Relaxed structures from a DFT study of these cases:
- the reaction Al* + F* + HI(g) → AlI* + HF(g) at a top Al atom (originally bonded to 5 F) on amorphous AlF3
- the reaction AlI* + 2 F* → Al vacancy + AlF2I(g) at a top Al atom (originally bonded to 5 F) on amorphous AlF3
- the reaction Al* + 3 F* → Al vacancy + AlF3(g) at a top Al atom (originally bonded to 5 F) on amorphous AlF3
- the reaction Al* + 3 F* + HI(g) → Al vacancy + AlF2I(g) + HF(g) at a top Al atom (originally bonded to 5 F) on amorphous AlF3
- gaseous AlF2I
- the reaction Al* + F* + SiI4(g) → AlI* + SiFI3(g) at a top Al atom (originally bonded to 5 F) on amorphous AlF3
- the reaction Al* + 3 F* + SiI4(g) → Al vacancy + AlF2I(g) + SiFI3(g) at a top Al atom (originally bonded to 5 F) on amorphous AlF3
- a top Al atom (originally bonded to 5 F) carrying 1 I (the surface has 1 F fewer) on amorphous AlF3

They can include metastable forms and reference structures, such as a clean host or a free molecule. Learned potentials proposed many of the starting structures, and made any amorphous part.

A slab (Al26F77I), relaxed in r2SCAN+rVV10 with the first 46 atoms held:
104
Lattice="11.8 0 0 0 11.8 0 0 0 30" pbc="T T F"
F 4.232 4.825 6
F 7.532 1.779 6.13
F 10.342 5.325 6.443
F 2.016 9.974 6.829
F 7.903 9.888 6.899
Al 4.697 4.267 7.444
F 6.122 3.341 7.53
Al 11.364 5.458 7.707
F 3.71 11.646 7.723
Al 7.35 1.844 7.753
F 1.009 4.67 7.779
F 11.747 7.155 7.963
F 8.115 0.281 8.149
F 3.412 3.431 8.271
Al 2.283 10.611 8.316
F 5.844 1.202 8.478
F 8.47 3.032 8.482
Al 7.776 10.323 8.475
F 5.192 5.487 8.572
F 8.336 5.902 8.649
F 10.634 9.55 8.709
F 6.002 10.549 8.81
F 1.229 0.101 8.916
F 10.462 4.67 9.047
F 7.917 8.578 9.028
F 1.334 9.37 9.172
Al 4.735 11.797 9.189
F 10.519 0.716 9.45
Al 11.653 8.364 9.37
F 3.644 1.397 9.634
Al 8.75 4.389 9.651
F 3.485 10.546 9.693
F 10.215 7.314 9.765
F 1.349 2.265 10.023
F 6.98 4.283 10.031
F 1.316 7.132 9.981
Al 8.42 7.184 9.966
Al 3.026 3.008 10.056
Al 0.193 0.911 10.197
F 8.186 10.702 10.195
F 4.612 3.821 10.345
F 2.213 4.594 10.252
F 6.625 6.798 10.317
F 7.722 1.379 10.414
Al 5.566 5.362 10.387
F 4.015 6.357 10.532
F 5.321 0.178 10.879
F 8.839 5.691 10.893
F 9.295 3.354 11.01
Al 2.308 6.219 11.119
F 11.46 8.99 11.113
F 0.518 11.39 11.334
Al 8.423 0.207 11.391
F 8.627 8.207 11.447
F 11.197 1.864 11.515
F 3.237 2.469 11.796
F 0.753 5.856 11.902
F 9.885 11.083 11.89
F 5.311 9.756 12.055
F 5.818 5.045 12.156
F 2.484 7.556 12.307
F 3.094 5.128 12.428
Al 11.395 10.171 12.444
F 7.105 11.57 12.494
F 3.435 11.678 12.546
F 8.932 1.439 12.61
Al 10.046 2.81 12.578
F 11.131 4.182 12.57
F 5.276 7.345 12.641
Al 5.283 11.473 12.602
F 10.222 6.651 12.775
F 7.616 6.548 12.891
F 1.348 1.746 13.049
F 1.11 9.479 13.078
Al 8.871 7.827 13.187
Al 3.151 1.524 13.323
F 4.976 1.292 13.426
Al 11.634 5.69 13.393
F 10.156 9.113 13.371
F 7.423 8.917 13.54
Al 6.071 6.057 13.644
Al 5.525 8.845 13.621
F 8.976 3.865 13.684
F 11.601 11.408 13.799
F 10.918 2.113 14.01
F 0.526 7.184 14.01
Al 2.063 8.2 14.025
F 3.767 8.867 13.967
Al 2.991 4.911 14.122
F 1.242 4.709 14.18
F 5.517 10.583 14.194
F 3.225 3.145 14.252
F 4.719 5.142 14.41
Al 0.517 1.06 14.493
F 2.392 0.71 14.732
F 7.123 5.114 14.727
F 2.81 6.565 14.671
F 10.686 5.266 14.829
F 8.907 6.959 14.824
F 5.898 7.493 14.816
Al 8.902 5.105 15.045
F 1.748 8.875 15.51
F 0.285 1.237 16.104
I 8.866 4.226 17.35

A slab (Al26F77I), relaxed in r2SCAN+rVV10 with the first 46 atoms held:
104
Lattice="11.8 0 0 0 11.8 0 0 0 30" pbc="T T F"
F 4.232 4.825 6
F 7.532 1.779 6.13
F 10.342 5.325 6.443
F 2.016 9.974 6.829
F 7.903 9.888 6.899
Al 4.697 4.267 7.444
F 6.122 3.341 7.53
Al 11.364 5.458 7.707
F 3.71 11.646 7.723
Al 7.35 1.844 7.753
F 1.009 4.67 7.779
F 11.747 7.155 7.963
F 8.115 0.281 8.149
F 3.412 3.431 8.271
Al 2.283 10.611 8.316
F 5.844 1.202 8.478
F 8.47 3.032 8.482
Al 7.776 10.323 8.475
F 5.192 5.487 8.572
F 8.336 5.902 8.649
F 10.634 9.55 8.709
F 6.002 10.549 8.81
F 1.229 0.101 8.916
F 10.462 4.67 9.047
F 7.917 8.578 9.028
F 1.334 9.37 9.172
Al 4.735 11.797 9.189
F 10.519 0.716 9.45
Al 11.653 8.364 9.37
F 3.644 1.397 9.634
Al 8.75 4.389 9.651
F 3.485 10.546 9.693
F 10.215 7.314 9.765
F 1.349 2.265 10.023
F 6.98 4.283 10.031
F 1.316 7.132 9.981
Al 8.42 7.184 9.966
Al 3.026 3.008 10.056
Al 0.193 0.911 10.197
F 8.186 10.702 10.195
F 4.612 3.821 10.345
F 2.213 4.594 10.252
F 6.625 6.798 10.317
F 7.722 1.379 10.414
Al 5.566 5.362 10.387
F 4.015 6.357 10.532
F 5.321 0.186 10.874
F 8.833 5.691 10.907
F 9.293 3.329 10.981
Al 2.293 6.214 11.126
F 11.478 8.999 11.101
F 0.565 11.399 11.328
Al 8.42 0.201 11.383
F 11.209 1.857 11.514
F 8.618 8.194 11.458
F 3.241 2.48 11.795
F 9.926 11.117 11.823
F 0.726 5.869 11.922
F 5.246 9.762 12.038
F 5.877 5.063 12.164
F 2.468 7.541 12.322
F 3.086 5.124 12.428
Al 11.426 10.205 12.414
Al 10.039 2.786 12.549
F 11.077 4.198 12.525
F 7.094 11.56 12.483
F 3.418 11.697 12.53
F 8.942 1.404 12.604
F 5.322 7.334 12.63
Al 5.268 11.475 12.591
F 10.178 6.685 12.899
F 1.353 1.786 13.053
F 7.7 6.571 13.082
F 1.1 9.463 13.09
Al 8.87 7.948 13.219
Al 3.152 1.534 13.32
F 10.167 9.213 13.311
F 4.973 1.293 13.421
Al 11.592 5.663 13.418
F 7.354 8.986 13.454
F 8.902 3.751 13.619
Al 5.49 8.846 13.599
Al 6.096 6.05 13.683
F 11.624 11.438 13.775
F 10.918 2.13 13.996
Al 2.037 8.179 14.042
F 3.741 8.842 13.964
Al 2.979 4.905 14.121
F 0.505 7.144 14.056
F 1.226 4.684 14.167
F 5.472 10.586 14.18
F 3.232 3.147 14.26
F 4.711 5.149 14.399
Al 0.521 1.087 14.487
F 2.389 0.713 14.721
F 2.79 6.547 14.691
F 7.099 5.007 14.758
F 10.63 5.066 14.804
F 5.859 7.501 14.816
Al 8.863 4.782 15.109
F 1.732 8.86 15.526
I 9.006 7.418 15.89
F 0.293 1.275 16.097
F 8.843 3.818 16.429
